Relaxed structures from a DFT study of H on S's site in free-standing monolayer 2H-MoS2

They can include metastable forms and reference structures, such as a clean host or a free molecule. Learned potentials proposed many of the starting structures, and made any amorphous part.

A slab (HMo36S71, charge -2, net moment 1 μB), relaxed in HSE06:
108
Lattice="18.902 0 0 -9.451 16.3696 0 0 0 19" pbc="T T F"
S -0.003 1.814 7.858
S 3.205 1.801 7.942
S 15.694 1.802 7.943
S 6.314 1.814 8.025
S 9.448 1.815 8.042
S 12.581 1.815 8.023
S 4.729 4.546 8.019
S 7.875 4.546 8.044
S 11.017 4.547 8.043
S -1.585 4.575 7.954
S 1.571 4.556 7.964
S 14.161 4.55 8.015
S -3.158 7.281 8.023
S -0.003 7.281 8.011
S 3.149 7.275 8.025
S 6.299 7.278 8.046
S 12.594 7.281 8.044
S -4.729 10.005 8.043
S -1.576 10.003 8.035
S 1.573 10.002 8.037
S 4.723 10.003 8.045
S 7.873 10.01 8.048
S 11.022 10.01 8.047
S -6.3 12.732 8.029
S -3.142 12.721 8.034
S 0 12.723 8.038
S 3.142 12.723 8.036
S 6.295 12.733 8.029
S 9.448 12.742 8.028
S -7.85 15.449 7.959
S -4.693 15.441 8
S -1.564 15.449 8.032
S 4.698 15.447 8.007
S 1.565 15.45 8.033
S 7.853 15.458 7.965
S 9.446 7.28 8.052
Mo 1.596 2.658 9.422
Mo 17.3 2.697 9.413
Mo 0.017 0.042 9.455
Mo 3.176 0.006 9.518
Mo 15.732 0.017 9.522
Mo 14.177 2.719 9.547
Mo -0.012 5.436 9.523
Mo 3.135 5.439 9.546
Mo 15.756 5.444 9.545
Mo 4.717 2.714 9.551
Mo 7.872 2.723 9.586
Mo 11.023 2.724 9.585
Mo 6.293 5.452 9.583
Mo 9.446 5.456 9.594
Mo 12.599 5.455 9.58
Mo -4.725 8.182 9.585
Mo -1.574 8.178 9.571
Mo 1.568 8.176 9.572
Mo 4.716 8.179 9.587
Mo 7.87 8.19 9.596
Mo 11.023 8.191 9.595
Mo -6.303 10.922 9.588
Mo -3.149 10.909 9.586
Mo -0.002 10.906 9.586
Mo 3.145 10.909 9.588
Mo 6.297 10.922 9.589
Mo 9.448 10.93 9.588
Mo -4.718 13.64 9.57
Mo -1.572 13.634 9.584
Mo 1.572 13.635 9.585
Mo 4.718 13.643 9.573
Mo -7.877 13.669 9.557
Mo 7.873 13.669 9.556
Mo -3.143 16.36 9.568
Mo -0.001 16.362 9.585
Mo 3.142 16.363 9.57
H -0.093 1.912 10.34
S 1.539 4.436 11.038
S -1.553 4.453 11.045
S 3.08 1.801 11.075
S 6.278 1.81 11.117
S 9.449 1.813 11.133
S 12.619 1.813 11.116
S 15.818 1.821 11.064
S 4.694 4.528 11.104
S 7.864 4.541 11.135
S 11.03 4.543 11.134
S 14.195 4.531 11.101
S -3.138 7.248 11.115
S -0.004 7.232 11.099
S 3.129 7.243 11.117
S 6.288 7.269 11.135
S 9.447 7.278 11.142
S 12.605 7.271 11.133
S -4.726 10.003 11.133
S -1.575 9.988 11.129
S 1.57 9.987 11.13
S 4.72 10.002 11.134
S 7.873 10.02 11.137
S 11.023 10.02 11.137
S -3.153 12.731 11.129
S -0.001 12.725 11.133
S 3.152 12.733 11.13
S -6.31 12.761 11.118
S 6.308 12.762 11.12
S 9.448 12.778 11.112
S -4.736 15.468 11.099
S -1.579 15.455 11.129
S 1.579 15.457 11.129
S 4.739 15.474 11.101
S 7.912 15.55 11.058
S -7.897 15.55 11.068

A slab (HMo36S71, charge +1), relaxed in rev-vdW-DF2:
108
Lattice="19.0201 0 0 -9.5101 16.4719 0 0 0 19" pbc="T T F"
S -0.001 1.831 7.867
S 3.163 1.856 7.926
S 15.857 1.857 7.928
S -1.605 4.559 7.928
S 1.602 4.558 7.927
S -7.95 15.55 7.926
S 7.95 15.55 7.927
S 6.338 1.84 7.974
S 9.511 1.838 7.983
S 12.683 1.841 7.976
S 4.761 4.58 7.976
S 7.927 4.58 7.99
S 11.094 4.58 7.991
S 14.259 4.58 7.978
S -3.177 7.314 7.976
S -0.001 7.316 7.96
S 3.176 7.314 7.975
S 6.345 7.321 7.989
S 9.51 7.321 7.996
S 12.675 7.321 7.991
S -4.761 10.062 7.984
S -1.589 10.062 7.973
S 1.589 10.063 7.973
S 4.761 10.063 7.983
S 7.928 10.063 7.989
S 11.093 10.063 7.99
S -6.35 12.809 7.974
S -3.175 12.81 7.973
S 0 12.812 7.973
S 3.175 12.81 7.972
S 6.349 12.809 7.974
S 9.51 12.804 7.976
S -4.759 15.56 7.959
S -1.586 15.562 7.972
S 1.587 15.562 7.973
S 4.76 15.56 7.96
Mo 0 0.042 9.466
Mo 3.135 0.021 9.495
Mo 6.33 0.007 9.534
Mo 9.51 0.003 9.543
Mo 12.691 0.007 9.536
Mo 15.886 0.021 9.497
Mo -1.549 2.725 9.468
Mo 1.548 2.725 9.466
Mo 4.737 2.747 9.536
Mo 14.284 2.747 9.538
Mo 0 5.45 9.497
Mo -3.162 5.475 9.538
Mo 3.162 5.474 9.537
Mo -1.585 8.224 9.536
Mo 1.585 8.224 9.535
Mo -3.172 10.98 9.544
Mo 0 10.977 9.539
Mo 3.172 10.98 9.544
Mo -7.935 13.743 9.536
Mo -4.766 13.733 9.535
Mo -1.589 13.729 9.538
Mo 1.589 13.729 9.538
Mo 4.766 13.733 9.535
Mo 7.936 13.742 9.536
Mo 7.92 2.748 9.552
Mo 11.1 2.748 9.553
Mo 6.337 5.489 9.556
Mo 9.51 5.491 9.563
Mo 12.682 5.49 9.557
Mo 4.754 8.231 9.552
Mo 7.925 8.236 9.562
Mo 11.095 8.236 9.563
Mo 14.266 8.231 9.553
Mo -6.344 10.985 9.552
Mo 6.344 10.985 9.552
Mo 9.51 10.985 9.556
H 0 1.829 10.46
S 3.099 1.832 11.065
S 6.321 1.829 11.108
S 9.51 1.828 11.117
S 12.699 1.829 11.109
S 15.921 1.831 11.067
S -1.55 4.515 11.066
S 1.55 4.513 11.066
S 4.742 4.569 11.113
S 7.92 4.572 11.127
S 11.099 4.572 11.128
S 14.278 4.569 11.115
S -3.159 7.306 11.11
S 0 7.281 11.086
S 3.159 7.306 11.108
S 6.334 7.319 11.126
S 9.51 7.321 11.133
S 12.685 7.32 11.128
S -4.753 10.068 11.118
S -1.583 10.057 11.106
S 1.583 10.057 11.105
S 4.753 10.068 11.117
S 7.924 10.073 11.126
S 11.096 10.073 11.127
S -6.348 12.83 11.108
S -3.177 12.819 11.105
S 0 12.812 11.104
S 3.177 12.819 11.105
S 6.348 12.829 11.108
S 9.51 12.827 11.113
S -7.961 15.619 11.065
S -4.789 15.578 11.085
S -1.595 15.56 11.105
S 1.594 15.56 11.105
S 4.791 15.577 11.085
S 7.962 15.618 11.065

A slab (HMo36S71, net moment 1 μB), relaxed in r2SCAN+rVV10:
108
Lattice="19.0338 0 0 -9.5169 16.4837 0 0 0 19" pbc="T T F"
S -0.003 1.833 7.87
S 3.175 1.847 7.944
S 15.835 1.826 7.921
S -1.595 4.604 7.921
S -7.943 15.557 7.944
S 6.344 1.837 7.998
S 9.514 1.833 8.004
S 12.68 1.832 7.988
S 1.598 4.559 7.962
S 4.76 4.579 8.004
S 7.928 4.581 8.013
S 11.096 4.581 8.005
S 14.266 4.584 7.98
S -3.177 7.334 7.988
S 0.007 7.328 7.985
S 3.178 7.316 8.008
S 6.346 7.325 8.02
S 9.513 7.328 8.018
S 12.684 7.33 8.005
S -4.762 10.075 8.004
S -1.583 10.073 7.999
S 1.593 10.07 8.007
S 4.765 10.07 8.018
S 7.932 10.073 8.02
S 11.1 10.074 8.013
S -6.35 12.818 7.998
S -3.169 12.817 7.996
S 0.005 12.818 8.002
S 3.179 12.816 8.007
S 6.356 12.821 8.008
S 9.518 12.819 8.004
S -4.749 15.563 7.977
S -1.581 15.567 7.997
S 1.588 15.565 7.999
S 4.76 15.561 7.986
S 7.953 15.568 7.962
Mo -1.588 2.749 9.412
Mo 3.155 0.01 9.505
Mo 6.341 0.001 9.545
Mo 12.697 0.003 9.546
Mo 15.886 0.016 9.51
Mo 0.046 0.055 9.475
Mo 1.561 2.68 9.476
Mo 4.74 2.74 9.548
Mo 14.286 2.745 9.524
Mo -3.165 5.486 9.523
Mo -0.002 5.466 9.509
Mo -1.585 8.233 9.545
Mo -4.761 13.739 9.545
Mo -7.934 13.756 9.548
Mo 9.519 -0.001 9.556
Mo 7.926 2.746 9.562
Mo 11.106 2.746 9.556
Mo 3.162 5.471 9.551
Mo 6.34 5.489 9.57
Mo 9.516 5.493 9.57
Mo 12.691 5.493 9.553
Mo -4.756 8.24 9.556
Mo 1.586 8.231 9.555
Mo 4.756 8.234 9.572
Mo 7.93 8.242 9.577
Mo 11.104 8.243 9.569
Mo -6.346 10.994 9.562
Mo -3.171 10.988 9.556
Mo 0.002 10.985 9.558
Mo 3.176 10.987 9.567
Mo 6.35 10.995 9.573
Mo 9.52 10.996 9.57
Mo -1.585 13.736 9.553
Mo 1.591 13.736 9.558
Mo 4.768 13.742 9.555
Mo 7.946 13.757 9.551
H 0.055 1.799 10.422
S 15.934 1.846 11.045
S -1.562 4.509 11.046
S 3.109 1.811 11.076
S 6.327 1.825 11.107
S 9.519 1.829 11.114
S 12.712 1.834 11.098
S 1.544 4.492 11.057
S 4.741 4.563 11.114
S 7.928 4.572 11.124
S 11.112 4.574 11.116
S 14.294 4.568 11.088
S -3.162 7.305 11.098
S -0.002 7.288 11.089
S 3.158 7.302 11.115
S 6.34 7.32 11.13
S 9.52 7.324 11.128
S 12.697 7.321 11.116
S -4.755 10.073 11.114
S -1.585 10.062 11.108
S 1.584 10.063 11.115
S 4.759 10.073 11.126
S 7.934 10.08 11.13
S 11.108 10.079 11.124
S -6.348 12.839 11.107
S -3.176 12.824 11.106
S 0.001 12.82 11.111
S 3.18 12.827 11.115
S 6.358 12.845 11.115
S 9.522 12.843 11.114
S -7.944 15.633 11.076
S -4.781 15.581 11.083
S -1.591 15.569 11.106
S 1.597 15.572 11.108
S 4.79 15.589 11.089
S 7.985 15.647 11.057

A slab (HMo36S71, net moment 1 μB), relaxed in rev-vdW-DF2:
108
Lattice="19.0201 0 0 -9.5101 16.4719 0 0 0 19" pbc="T T F"
S -0.001 1.832 7.859
S 3.183 1.843 7.924
S 15.824 1.832 7.911
S -1.596 4.588 7.92
S 1.595 4.561 7.944
S -7.944 15.551 7.942
S 6.343 1.835 7.983
S 9.508 1.833 7.991
S 12.671 1.833 7.976
S 4.759 4.577 7.986
S 7.925 4.579 7.998
S 11.089 4.579 7.994
S 14.255 4.581 7.972
S -3.176 7.324 7.98
S 0.003 7.318 7.975
S 3.174 7.314 7.991
S 6.342 7.322 8.004
S 9.507 7.325 8.006
S 12.674 7.326 7.997
S -4.76 10.067 7.997
S -1.585 10.064 7.989
S 1.589 10.062 7.993
S 4.761 10.065 8.003
S 7.927 10.069 8.007
S 11.091 10.07 8.004
S -6.349 12.812 7.991
S -3.17 12.807 7.987
S 0.002 12.807 7.99
S 3.174 12.807 7.992
S 6.352 12.814 7.994
S 9.511 12.814 7.996
S -4.747 15.551 7.967
S -1.581 15.555 7.984
S 1.584 15.555 7.985
S 4.754 15.551 7.97
S 7.952 15.561 7.952
Mo 17.429 2.725 9.426
Mo 3.154 0.013 9.506
Mo 6.337 0.001 9.545
Mo 12.686 0.003 9.543
Mo 15.869 0.02 9.506
Mo 0.034 0.068 9.487
Mo 1.576 2.678 9.463
Mo 4.74 2.738 9.544
Mo 14.274 2.742 9.528
Mo -3.164 5.479 9.529
Mo -0.005 5.457 9.51
Mo 3.161 5.47 9.544
Mo -1.584 8.225 9.548
Mo -4.758 13.73 9.548
Mo 9.511 -0.001 9.554
Mo 7.921 2.745 9.56
Mo 11.097 2.745 9.556
Mo 6.336 5.486 9.566
Mo 9.509 5.491 9.569
Mo 12.681 5.489 9.556
Mo -4.754 8.233 9.56
Mo 1.584 8.224 9.553
Mo 4.752 8.23 9.569
Mo 7.924 8.238 9.575
Mo 11.095 8.239 9.572
Mo -6.343 10.988 9.566
Mo -3.17 10.98 9.559
Mo 0.001 10.976 9.558
Mo 3.172 10.98 9.564
Mo 6.344 10.989 9.571
Mo 9.511 10.991 9.572
Mo -1.585 13.726 9.553
Mo 1.588 13.726 9.556
Mo 4.762 13.733 9.552
Mo -7.931 13.75 9.554
Mo 7.937 13.751 9.554
H -0.007 1.842 10.42
S 3.111 1.813 11.088
S 6.324 1.826 11.117
S 9.511 1.827 11.124
S 12.7 1.83 11.111
S 15.914 1.837 11.068
S -1.563 4.497 11.059
S 1.551 4.486 11.062
S 4.738 4.562 11.12
S 7.921 4.57 11.134
S 11.101 4.571 11.129
S 14.28 4.564 11.105
S -3.16 7.298 11.115
S -0.002 7.279 11.101
S 3.157 7.297 11.123
S 6.334 7.315 11.138
S 9.511 7.32 11.14
S 12.686 7.316 11.131
S -4.753 10.066 11.129
S -1.583 10.054 11.122
S 1.583 10.055 11.125
S 4.754 10.066 11.135
S 7.926 10.074 11.141
S 11.097 10.074 11.139
S -6.344 12.832 11.123
S -3.174 12.816 11.12
S 0.001 12.811 11.122
S 3.176 12.818 11.124
S 6.35 12.836 11.126
S 9.511 12.837 11.13
S -7.942 15.63 11.091
S -4.778 15.572 11.097
S -1.59 15.558 11.118
S 1.594 15.56 11.118
S 4.784 15.578 11.098
S 7.969 15.639 11.073

A slab (HMo36S71, charge -1, net moment 2 μB), relaxed in rev-vdW-DF2:
108
Lattice="19.0201 0 0 -9.5101 16.4719 0 0 0 19" pbc="T T F"
S 0 1.83 7.855
S 3.186 1.829 7.933
S 15.833 1.829 7.932
S -1.592 4.591 7.932
S 1.592 4.591 7.933
S -7.915 15.544 7.933
S 7.915 15.543 7.932
S 6.343 1.831 7.992
S 9.51 1.831 8.005
S 12.677 1.831 7.992
S 4.756 4.576 7.989
S 7.925 4.576 8.008
S 11.095 4.576 8.008
S 14.264 4.576 7.989
S -3.172 7.322 7.992
S 0 7.332 7.977
S 3.172 7.323 7.992
S 6.34 7.321 8.008
S 9.51 7.321 8.013
S 12.68 7.321 8.008
S -4.756 10.066 8.005
S -1.586 10.07 7.997
S 1.586 10.07 7.997
S 4.756 10.065 8.005
S 7.925 10.066 8.007
S 11.095 10.066 8.008
S -6.34 12.809 7.992
S -3.167 12.809 7.997
S 0 12.811 7.999
S 3.167 12.809 7.996
S 6.34 12.808 7.992
S 9.51 12.81 7.989
S -4.745 15.551 7.977
S -1.581 15.556 7.997
S 1.581 15.556 7.997
S 4.745 15.551 7.977
Mo 0 0.024 9.447
Mo -1.564 2.733 9.447
Mo 1.564 2.733 9.447
Mo 3.157 0.007 9.515
Mo 15.863 0.007 9.515
Mo 4.738 2.739 9.544
Mo 14.283 2.739 9.543
Mo -3.155 5.479 9.544
Mo 0 5.476 9.515
Mo 3.156 5.479 9.543
Mo -7.928 13.745 9.544
Mo 7.928 13.745 9.543
Mo 6.337 -0.001 9.556
Mo 9.51 -0.002 9.568
Mo 12.683 -0.001 9.556
Mo 7.92 2.743 9.57
Mo 11.1 2.743 9.57
Mo 6.334 5.487 9.569
Mo 9.51 5.489 9.578
Mo 12.686 5.487 9.569
Mo -4.75 8.233 9.57
Mo -1.583 8.234 9.556
Mo 1.583 8.234 9.556
Mo 4.75 8.233 9.57
Mo 7.923 8.237 9.577
Mo 11.097 8.237 9.577
Mo -6.34 10.987 9.57
Mo -3.169 10.982 9.568
Mo 0 10.981 9.565
Mo 3.169 10.982 9.568
Mo 6.34 10.987 9.57
Mo 9.51 10.989 9.569
Mo -4.756 13.73 9.556
Mo -1.585 13.727 9.565
Mo 1.585 13.727 9.565
Mo 4.756 13.73 9.556
H -0.002 1.83 10.394
S 3.09 1.831 11.077
S 6.316 1.827 11.125
S 9.51 1.828 11.136
S 12.705 1.827 11.125
S 15.93 1.83 11.077
S -1.545 4.506 11.077
S 1.545 4.506 11.077
S 4.731 4.561 11.118
S 7.917 4.571 11.14
S 11.103 4.571 11.14
S 14.29 4.561 11.118
S -3.155 7.301 11.125
S 0 7.292 11.106
S 3.155 7.301 11.125
S 6.332 7.316 11.14
S 9.51 7.321 11.145
S 12.688 7.316 11.14
S -4.753 10.067 11.136
S -1.583 10.059 11.131
S 1.583 10.059 11.131
S 4.753 10.067 11.136
S 7.925 10.076 11.14
S 11.095 10.076 11.14
S -6.349 12.834 11.125
S -3.175 12.817 11.131
S 0 12.811 11.132
S 3.175 12.817 11.131
S 6.349 12.834 11.125
S 9.51 12.84 11.118
S -7.966 15.626 11.077
S -4.78 15.571 11.107
S -1.592 15.558 11.131
S 1.592 15.558 11.131
S 4.78 15.571 11.106
S 7.965 15.626 11.077

A slab (HMo36S71, charge -2, net moment 1 μB), relaxed in rev-vdW-DF2:
108
Lattice="19.0201 0 0 -9.5101 16.4719 0 0 0 19" pbc="T T F"
S 0.002 1.829 7.844
S 3.205 1.819 7.926
S 15.809 1.82 7.92
S -1.596 4.612 7.922
S 1.582 4.575 7.947
S -7.9 15.535 7.928
S 7.924 15.561 7.948
S 6.345 1.828 8
S 9.508 1.829 8.014
S 12.668 1.829 7.994
S 4.751 4.572 8
S 7.92 4.575 8.02
S 11.087 4.577 8.016
S 14.254 4.581 7.985
S -3.175 7.33 7.995
S 0.001 7.333 7.98
S 3.168 7.317 8.003
S 6.336 7.32 8.023
S 9.505 7.324 8.026
S 12.675 7.327 8.016
S -4.756 10.068 8.014
S -1.582 10.07 8.004
S 1.588 10.068 8.009
S 4.756 10.065 8.02
S 7.923 10.07 8.023
S 11.093 10.071 8.02
S -6.337 12.809 8
S -3.158 12.803 8.002
S 0.006 12.807 8.008
S 3.169 12.806 8.009
S 6.342 12.815 8.003
S 9.511 12.819 8.001
S -4.726 15.54 7.971
S -1.572 15.55 8.002
S 4.743 15.549 7.979
S 1.582 15.551 8.004
Mo 1.583 2.674 9.447
Mo 17.425 2.745 9.409
Mo 0.057 0.04 9.451
Mo 15.848 0.02 9.516
Mo 14.274 2.74 9.538
Mo -3.161 5.483 9.538
Mo -0.016 5.48 9.517
Mo 3.149 5.472 9.549
Mo 7.93 13.755 9.549
Mo -6.329 16.467 9.509
Mo 4.737 2.729 9.551
Mo 7.919 2.74 9.58
Mo 11.096 2.742 9.577
Mo 6.328 5.483 9.581
Mo 9.506 5.489 9.588
Mo 12.682 5.489 9.572
Mo -4.751 8.236 9.577
Mo -1.58 8.235 9.561
Mo 1.579 8.232 9.566
Mo 4.746 8.231 9.584
Mo 7.92 8.239 9.592
Mo 11.094 8.241 9.588
Mo -6.339 10.989 9.58
Mo -3.165 10.98 9.576
Mo 0.002 10.979 9.575
Mo 3.169 10.981 9.581
Mo 6.339 10.992 9.584
Mo 9.51 10.997 9.581
Mo -4.743 13.726 9.559
Mo -1.579 13.723 9.572
Mo 1.587 13.725 9.575
Mo 4.754 13.733 9.566
Mo -7.921 13.752 9.552
Mo -3.164 16.461 9.559
Mo 0.003 16.467 9.576
Mo 3.172 16.467 9.561
H -0.113 1.89 10.366
S 3.095 1.801 11.095
S 6.316 1.818 11.131
S 9.51 1.825 11.144
S 12.705 1.825 11.128
S 15.93 1.844 11.07
S -1.557 4.495 11.068
S 1.536 4.473 11.063
S 4.72 4.553 11.125
S 7.913 4.568 11.15
S 11.103 4.571 11.145
S 14.288 4.562 11.112
S -3.154 7.3 11.128
S -0.004 7.286 11.113
S 3.147 7.294 11.135
S 12.688 7.316 11.145
S -4.751 10.068 11.144
S -1.581 10.056 11.14
S 1.583 10.056 11.143
S 4.752 10.068 11.149
S 11.095 10.081 11.15
S -6.342 12.839 11.131
S -3.169 12.813 11.139
S 0.003 12.809 11.143
S 3.177 12.817 11.143
S 6.351 12.845 11.135
S 9.511 12.854 11.125
S -7.937 15.639 11.095
S -4.768 15.564 11.109
S -1.586 15.554 11.139
S 1.595 15.558 11.14
S 4.782 15.577 11.113
S 7.986 15.651 11.065
S 6.327 7.314 11.151
S 9.508 7.322 11.156
S 7.925 10.081 11.151
